Relaxed surfaces of CaCuF4 (I4/mcm)

Miller indices refer to the conventional cell with roughly a = 5.4 Å, c = 10.3 Å. A slab's termination, or an adsorbate's site, needn't be the most stable one. Unless it was free, the lattice is the bulk crystal's, which may come from another functional.

A (112) slab (16 Ca, 16 Cu and 64 F atoms), relaxed in r2SCAN:
96
Lattice="7.6198 0 0 0 12.8075 0 0 0 26.5754" pbc="T T F"
F 5.715 1.783 7.571
F 5.715 8.186 7.571
F 4.28 4.651 8.02
F 7.15 4.651 8.02
F 4.28 11.055 8.02
F 7.15 11.055 8.02
F 1.905 0.951 8.183
F 1.905 7.355 8.183
Cu 1.905 5.569 8.637
Cu 1.905 11.973 8.637
Ca 3.92 2.45 8.663
Ca 7.51 2.45 8.663
F 1.905 3.719 8.653
Cu 5.715 5.68 8.691
Ca 3.92 8.853 8.663
Ca 7.51 8.853 8.663
F 1.905 10.122 8.653
Cu 5.715 12.084 8.692
F 4.35 0.337 9.515
F 7.079 0.337 9.515
F 4.35 6.741 9.515
F 7.079 6.741 9.515
F 5.715 3.165 9.939
F 5.715 9.569 9.939
F 1.905 5.774 10.537
F 1.905 12.178 10.537
F 0.571 2.359 10.909
F 3.239 2.359 10.909
F 0.571 8.763 10.909
F 3.239 8.763 10.909
F 5.715 5.283 11.502
F 5.715 11.687 11.502
Ca 3.811 0.196 11.741
Ca 7.619 0.196 11.741
Ca 3.811 6.599 11.741
Ca 7.619 6.599 11.741
Cu 1.905 3.403 11.753
Cu 5.715 3.416 11.802
Cu 1.905 9.807 11.753
Cu 5.715 9.82 11.802
F 5.715 1.548 12.096
F 5.715 7.952 12.096
F 0.532 4.442 12.546
F 3.278 4.442 12.546
F 0.532 10.846 12.546
F 3.278 10.846 12.546
F 1.905 0.883 12.889
F 1.905 7.287 12.889
F 5.715 3.65 13.686
F 5.715 10.054 13.686
F 4.342 0.091 14.029
F 7.088 0.091 14.029
F 4.342 6.495 14.029
F 7.088 6.495 14.029
F 1.905 2.985 14.48
F 1.905 9.389 14.48
Cu 1.905 1.117 14.773
Cu 5.715 1.13 14.823
Ca 0.001 4.338 14.835
Ca 3.809 4.338 14.835
Cu 1.905 7.521 14.773
Cu 5.715 7.534 14.823
Ca 0.001 10.741 14.835
Ca 3.809 10.741 14.835
F 1.905 5.654 15.073
F 1.905 12.058 15.073
F 4.381 2.174 15.666
F 7.049 2.174 15.666
F 4.381 8.578 15.666
F 7.049 8.578 15.666
F 5.715 5.163 16.039
F 5.715 11.567 16.039
F 1.905 1.368 16.637
F 1.905 7.772 16.637
F 0.541 4.196 17.061
F 3.269 4.196 17.061
F 0.541 10.6 17.061
F 3.269 10.6 17.061
F 5.715 0.815 17.923
Ca 0.11 2.084 17.913
Ca 3.7 2.084 17.913
Cu 1.905 5.257 17.884
Cu 5.715 5.368 17.939
F 5.715 7.219 17.923
Ca 0.11 8.488 17.913
Ca 3.7 8.488 17.913
Cu 1.905 11.661 17.884
Cu 5.715 11.772 17.939
F 5.715 3.582 18.393
F 5.715 9.986 18.393
F 0.47 6.286 18.555
F 3.34 6.286 18.555
F 0.47 12.69 18.555
F 3.34 12.69 18.555
F 1.905 2.751 19.004
F 1.905 9.155 19.004

A (100) slab (8 Ca, 8 Cu and 32 F atoms), relaxed in r2SCAN:
48
Lattice="5.388 0 0 0 10.2942 0 0 0 25.0291" pbc="T T F"
F 4.178 1.31 7.566
F 1.21 3.837 7.566
F 1.21 6.457 7.566
F 4.178 8.985 7.566
Cu 5.178 0 8.429
Cu 0.21 5.147 8.429
Ca 2.694 2.574 8.552
Ca 2.694 7.721 8.552
F 0.909 1.306 9.308
F 4.479 3.841 9.307
F 4.479 6.454 9.307
F 0.909 8.988 9.308
F 3.637 1.328 10.275
F 1.75 3.82 10.275
F 1.75 6.475 10.275
F 3.637 8.967 10.275
Ca 0 2.574 11.128
Ca 0 7.721 11.128
Cu 2.676 0 11.21
Cu 2.712 5.147 11.21
F 1.686 1.319 12.123
F 3.702 3.828 12.123
F 3.702 6.467 12.123
F 1.686 8.975 12.123
F 4.38 1.319 12.906
F 1.008 3.828 12.906
F 1.008 6.467 12.906
F 4.38 8.975 12.906
Cu 5.37 0 13.819
Cu 0.018 5.147 13.819
Ca 2.694 2.574 13.901
Ca 2.694 7.721 13.901
F 0.943 1.328 14.754
F 4.444 3.82 14.754
F 4.444 6.475 14.754
F 0.943 8.967 14.754
F 3.603 1.306 15.722
F 1.785 3.841 15.722
F 1.785 6.454 15.722
F 3.603 8.988 15.722
Ca 0 2.574 16.477
Ca 0 7.721 16.477
Cu 2.484 0 16.6
Cu 2.904 5.147 16.6
F 1.484 1.31 17.463
F 3.904 3.837 17.463
F 3.904 6.457 17.463
F 1.484 8.985 17.463

A (001) slab (4 Ca, 4 Cu and 16 F atoms), relaxed in r2SCAN:
24
Lattice="5.388 0 0 0 5.388 0 0 0 25.3142" pbc="T T F"
Cu 0 2.694 8.461
F 1.296 1.398 8.741
F 4.082 1.388 8.696
F 1.306 4 8.696
F 4.092 3.99 8.741
Ca 0 0 10.043
Ca 2.694 2.694 10.043
F 1.734 0.96 11.35
F 4.438 1.744 11.316
F 0.95 3.644 11.316
F 3.654 4.428 11.35
Cu 2.694 0 12.663
Cu 0 2.694 12.651
F 1.744 0.95 13.998
F 4.428 1.734 13.964
F 0.96 3.654 13.964
F 3.644 4.438 13.998
Ca 0 0 15.271
Ca 2.694 2.694 15.271
F 1.388 1.306 16.618
F 3.99 1.296 16.573
F 1.398 4.092 16.573
F 4 4.082 16.618
Cu 2.694 0 16.853

A (111) slab (12 Ca, 12 Cu and 48 F atoms), relaxed in r2SCAN with the first 30 atoms held:
72
Lattice="7.6198 0 0 3.8099 10.9766 0 0 0 26.2477" pbc="T T F"
F 5.715 6.249 11.083
Cu 5.715 10.315 11.135
Cu 9.525 10.315 11.135
F 1.905 3.405 11.187
F 0.542 0.573 11.592
F 3.268 0.573 11.592
Ca 3.81 7.241 12.028
Ca 7.62 7.241 12.028
F 9.525 8.609 11.956
F 9.525 5.873 12.1
F 4.352 2.932 12.465
F 7.078 2.932 12.465
F 5.715 0.1 12.87
Cu 1.905 4.166 12.922
Cu 5.715 4.166 12.922
F 5.715 8.232 12.973
F 4.352 5.4 13.378
F 7.078 5.4 13.378
F 1.905 2.459 13.743
Ca 3.81 1.091 13.815
Ca 7.62 1.091 13.815
F 5.715 10.7 13.887
F 3.268 7.759 14.251
F 8.162 7.759 14.251
F 1.905 4.927 14.656
Cu 5.715 8.993 14.708
Cu 9.525 8.993 14.708
F 5.715 2.083 14.76
F 8.162 10.227 15.165
F 10.887 10.227 15.165
F 9.488 7.836 7.452
F 5.707 9.356 7.932
F 5.446 6.795 8.353
Ca 7.604 8.394 8.492
Ca 3.756 8.459 8.468
F 8.258 4.16 8.9
F 3.503 4.364 8.965
F 1.924 1.416 9.371
Cu 5.326 5.324 9.422
Cu 1.912 5.412 9.376
F 9.489 9.554 9.405
F 8.126 6.631 9.81
F 3.189 6.728 9.864
F 5.701 3.657 10.106
Ca 3.727 2.34 10.243
Ca 7.714 2.376 10.217
F 5.717 1.049 10.266
F 4.364 9.075 10.64
F 7.05 9.059 10.647
F 5.689 7.277 15.494
Ca 3.818 5.831 15.591
F 5.765 4.583 15.692
Ca 7.655 5.968 15.7
F 0.601 1.602 15.925
F 3.337 1.675 16
Cu 6.142 2.933 16.432
F 5.709 9.753 16.446
Cu 1.914 2.847 16.531
F 9.607 7.036 16.572
F 7.921 3.877 16.926
F 3.149 4.152 16.952
Ca 7.598 10.878 17.385
Ca 3.973 10.963 17.392
F 5.95 1.406 17.489
F 9.624 9.641 17.649
F 7.066 6.633 17.763
F 4.299 6.725 17.804
Cu 2.94 8.037 17.81
F 1.967 0.933 18.191
Cu 5.83 7.897 18.227
F 4.278 9.03 18.737
F 7.052 9.174 18.736

A (101) slab (12 Ca, 12 Cu and 48 F atoms), relaxed in r2SCAN with the first 24 atoms held:
72
Lattice="5.388 0 0 0 11.619 0 0 0 28.6616" pbc="T T F"
F 4.424 2.862 12.284
F 1.73 8.671 12.284
Cu 0 1.249 12.527
Cu 2.694 7.059 12.527
F 3.658 5.446 12.771
F 0.964 11.256 12.771
F 0.964 5.091 13.45
F 3.658 10.9 13.45
Ca 2.694 3.529 13.721
Ca 0 9.339 13.721
F 0.964 1.968 13.991
F 3.658 7.778 13.991
F 3.658 1.612 14.671
F 0.964 7.422 14.671
Cu 2.694 0 14.914
Cu 0 5.81 14.914
F 4.424 4.197 15.158
F 1.73 10.007 15.158
F 1.73 3.841 15.837
F 4.424 9.651 15.837
Ca 0 2.28 16.108
Ca 2.694 8.09 16.108
F 1.73 0.719 16.378
F 4.424 6.528 16.378
F 3.825 4.74 7.503
F 1.131 10.55 7.503
Cu 4.999 3.497 8.166
Cu 2.305 9.307 8.166
F 0.902 2.199 8.305
F 3.596 8.009 8.305
F 3.757 1.951 8.599
F 1.063 7.761 8.599
Ca 0.007 0.209 8.956
Ca 2.701 6.019 8.956
F 0.815 4.713 9.077
F 3.509 10.522 9.077
F 3.581 4.124 10.04
F 0.887 9.934 10.04
Cu 2.637 2.488 10.072
Cu 5.331 8.297 10.072
F 1.775 0.831 10.352
F 4.469 6.641 10.352
F 4.439 0.532 11.057
F 1.745 6.342 11.057
Ca 0.012 4.789 11.343
Ca 2.706 10.598 11.343
F 1.666 3.163 11.564
F 4.36 8.972 11.564
F 4.438 0.347 17.117
F 1.744 6.157 17.117
Cu 2.73 4.551 17.258
Cu 0.036 10.361 17.258
F 3.651 2.924 17.506
F 0.957 8.734 17.506
F 0.957 2.655 18.231
F 3.651 8.464 18.231
Ca 2.71 1.095 18.56
Ca 0.016 6.904 18.56
F 3.783 5.243 18.671
F 1.089 11.052 18.671
F 1.041 4.883 19.682
F 3.735 10.692 19.682
Cu 0.02 3.279 19.776
Cu 2.714 9.089 19.776
F 4.462 1.65 19.921
F 1.768 7.46 19.921
F 1.688 1.409 20.568
F 4.382 7.218 20.568
Ca 2.925 5.652 20.665
Ca 0.231 11.461 20.665
F 4.352 4.03 21.15
F 1.658 9.839 21.15

A (110) slab (12 Ca, 12 Cu and 48 F atoms), relaxed in r2SCAN with the first 24 atoms held:
72
Lattice="7.6198 0 0 0 10.2942 0 0 0 25.087" pbc="T T F"
Cu 1.905 0 11.32
Cu 5.715 0 11.32
F 4.352 1.316 11.32
F 7.078 1.316 11.32
F 0.542 3.832 11.32
F 3.268 3.832 11.32
Cu 1.905 5.147 11.32
Cu 5.715 5.147 11.32
F 0.542 6.463 11.32
F 3.268 6.463 11.32
F 4.352 8.979 11.32
F 7.078 8.979 11.32
F 1.905 1.316 12.683
F 5.715 3.832 12.683
F 5.715 6.463 12.683
F 1.905 8.979 12.683
Ca 0 2.574 13.225
Ca 3.81 2.574 13.225
Ca 0 7.721 13.225
Ca 3.81 7.721 13.225
F 5.715 1.316 13.767
F 1.905 3.832 13.767
F 1.905 6.463 13.767
F 5.715 8.979 13.767
Cu 1.991 0 7.538
F 0.478 1.241 7.522
F 4.288 3.906 7.522
Cu 5.8 5.147 7.538
F 4.288 6.388 7.522
F 0.478 9.053 7.522
F 3.238 1.331 7.557
F 7.048 3.816 7.557
F 7.048 6.478 7.557
F 3.238 8.963 7.557
Cu 6.759 0 8.003
Cu 2.949 5.147 8.003
F 5.803 1.343 8.845
F 1.993 3.805 8.845
F 1.993 6.49 8.845
F 5.803 8.952 8.845
Ca 3.84 2.44 9.381
Ca 0.03 2.707 9.381
Ca 0.03 7.587 9.381
Ca 3.84 7.855 9.381
F 1.868 1.321 9.966
F 5.678 3.826 9.966
F 5.678 6.468 9.966
F 1.868 8.973 9.966
Cu 1.904 0 15.15
Cu 5.715 0 15.137
F 0.549 1.315 15.141
F 3.26 1.315 15.141
F 4.359 3.832 15.141
F 7.07 3.832 15.141
Cu 1.906 5.147 15.137
Cu 5.714 5.147 15.15
F 4.359 6.462 15.141
F 7.07 6.462 15.141
F 0.549 8.979 15.141
F 3.26 8.979 15.141
F 5.715 1.283 16.503
F 1.905 3.864 16.503
F 1.905 6.43 16.503
F 5.715 9.011 16.503
Ca 0 2.574 17.007
Ca 3.81 2.573 17.007
Ca 0 7.72 17.007
Ca 3.81 7.721 17.007
F 1.905 1.683 17.795
F 5.715 3.464 17.795
F 5.715 6.831 17.795
F 1.905 8.611 17.795

A (102) slab (12 Ca, 12 Cu and 48 F atoms), relaxed in r2SCAN:
72
Lattice="5.388 0 0 0 14.9028 0 0 0 24.8959" pbc="T T F"
F 0.783 0.217 7.356
F 4.604 7.669 7.361
F 1.664 4.24 7.584
F 3.722 11.694 7.584
Ca 0.05 5.6 7.91
Ca 5.337 13.051 7.909
Cu 5.18 1.627 7.977
F 4.378 3.311 8.016
F 1.617 7.462 8.048
Cu 0.208 9.079 7.978
F 1.01 10.764 8.016
F 3.771 0.012 8.05
F 3.595 5.848 9.229
F 1.792 13.301 9.23
F 1.004 2.035 9.406
F 4.384 9.488 9.406
Ca 2.632 3.713 9.531
Ca 2.755 11.166 9.531
Cu 2.689 0.032 9.616
Cu 2.698 7.483 9.614
F 3.644 1.615 10.024
F 0.953 5.369 9.953
F 1.743 9.066 10.022
F 4.435 12.819 9.953
F 1.711 0.13 11.248
F 4.404 3.93 11.172
F 3.676 7.581 11.246
F 0.983 11.381 11.172
Ca 0.006 1.793 11.54
Ca 5.381 9.245 11.54
Cu 5.369 5.505 11.575
Cu 0.018 12.956 11.575
F 1.701 3.385 11.706
F 3.687 10.836 11.706
F 0.925 7.115 11.878
F 4.461 14.565 11.878
F 3.619 1.944 13.018
F 1.767 9.396 13.018
F 4.395 5.674 13.19
F 0.993 13.125 13.19
Cu 2.675 3.554 13.321
Cu 2.712 11.005 13.321
Ca 2.7 7.266 13.355
Ca 2.687 14.717 13.356
F 0.982 1.478 13.65
F 4.405 8.929 13.648
F 1.71 5.129 13.723
F 3.677 12.581 13.724
F 3.647 3.69 14.943
F 0.95 7.444 14.872
F 1.741 11.142 14.943
F 4.437 14.896 14.874
Cu 0.004 1.576 15.282
Cu 5.383 9.027 15.28
Ca 5.326 5.345 15.365
Ca 0.061 12.796 15.365
F 3.698 7.024 15.49
F 1.69 14.474 15.49
F 0.901 3.211 15.667
F 4.486 10.661 15.666
F 4.311 1.596 16.848
F 1.077 9.047 16.845
F 1.684 5.748 16.88
Cu 2.486 7.431 16.919
F 3.704 13.198 16.88
Cu 2.902 14.882 16.918
Ca 2.744 3.459 16.986
Ca 2.643 10.91 16.987
F 4.358 4.818 17.312
F 1.028 12.268 17.312
F 1.91 1.39 17.535
F 3.477 8.842 17.54
